Relaxed crystal structures

SrFeSbO5 (C2/c), relaxed in HSE06:
{"group": "C2/c", "cell": {"a": 6.945, "b": 9.356, "c": 7.428, "beta": 114.29}, "sites": [["Sr", "4e", 0, 0.3309, 0.25], ["Fe", "4e", 0, 0.687, 0.25], ["Sb", "4a", 0, 0, 0], ["O", "4e", 0, 0.0674, 0.25], ["O", "8f", 0.0953, 0.1971, 0.5972], ["O", "8f", 0.2009, 0.4425, 0.9121]]}

Bi2CoFeO6 (P4mm), relaxed in HSE06:
{"group": "P4mm", "cell": {"a": 3.712, "c": 9.611}, "sites": [["Bi", "1a", 0, 0, 0], ["Bi", "1a", 0, 0, 0.4945], ["Co", "1b", 0.5, 0.5, 0.2105], ["Fe", "1b", 0.5, 0.5, 0.709], ["O", "1b", 0.5, 0.5, 0.3921], ["O", "1b", 0.5, 0.5, 0.8953], ["O", "2c", 0.5, 0, 0.1352], ["O", "2c", 0.5, 0, 0.6302]]}

Li4Fe3GaO8 (R-3m), relaxed in HSE06:
{"group": "R-3m", "cell": {"a": 5.874, "c": 14.479}, "sites": [["Li", "3a", 0, 0, 0], ["Li", "9e", 0.5, 0, 0], ["Fe", "9d", 0.5, 0, 0.5], ["Ga", "3b", 0, 0, 0.5], ["O", "6c", 0, 0, 0.2432], ["O", "18h", 0.1647, 0.8353, 0.5756]]}

Li4Fe3GaO8 (R-3m), relaxed in r2SCANh:
{"group": "R-3m", "cell": {"a": 5.864, "c": 14.428}, "sites": [["Li", "3a", 0, 0, 0], ["Li", "9e", 0.5, 0, 0], ["Fe", "9d", 0.5, 0, 0.5], ["Ga", "3b", 0, 0, 0.5], ["O", "6c", 0, 0, 0.2437], ["O", "18h", 0.1644, 0.8356, 0.5758]]}

Mg2FePtO6 (R3), relaxed in HSE06:
{"group": "R3", "cell": {"a": 5.079, "c": 13.833}, "sites": [["Mg", "3a", 0, 0, 0], ["Mg", "3a", 0, 0, 0.2808], ["Fe", "3a", 0, 0, 0.4823], ["Pt", "3a", 0, 0, 0.7969], ["O", "9b", 0.0299, 0.6563, 0.0592], ["O", "9b", 0.0318, 0.3452, 0.5509]]}

HgFe2O4 (Fd-3m), relaxed in HSE06:
{"group": "Fd-3m", "origin": 2, "cell": {"a": 8.78}, "sites": [["Hg", "8a", 0.125, 0.125, 0.125], ["Fe", "16d", 0.5, 0.5, 0.5], ["O", "32e", 0.2693, 0.2693, 0.2693]]}

FeSbO4 (Cmmm), relaxed in HSE06:
{"group": "Cmmm", "cell": {"a": 6.438, "b": 6.698, "c": 3.073}, "sites": [["Fe", "2a", 0, 0, 0], ["Sb", "2c", 0.5, 0, 0.5], ["O", "4h", 0.1968, 0, 0.5], ["O", "4i", 0, 0.3084, 0]]}

Bi2CoFeO6 (R3), relaxed in HSE06:
{"group": "R3", "cell": {"a": 5.464, "c": 13.574}, "sites": [["Bi", "3a", 0, 0, 0], ["Bi", "3a", 0, 0, 0.4952], ["Fe", "3a", 0, 0, 0.2233], ["Co", "3a", 0, 0, 0.7137], ["O", "9b", 0.4566, 0.0226, 0.9572], ["O", "9b", 0.9908, 0.5538, 0.4529]]}

Bi2CoFeO6 (Cm), relaxed in HSE06:
{"group": "Cm", "cell": {"a": 5.287, "b": 5.278, "c": 9.644, "beta": 92.98}, "sites": [["Bi", "2a", 0, 0, 0], ["Bi", "2a", 0.003, 0, 0.4941], ["Co", "2a", 0.5448, 0, 0.2095], ["Fe", "2a", 0.5459, 0, 0.7072], ["O", "2a", 0.5719, 0, 0.3915], ["O", "2a", 0.5742, 0, 0.8941], ["O", "4b", 0.2915, 0.2514, 0.1369], ["O", "4b", 0.2945, 0.2521, 0.6316]]}
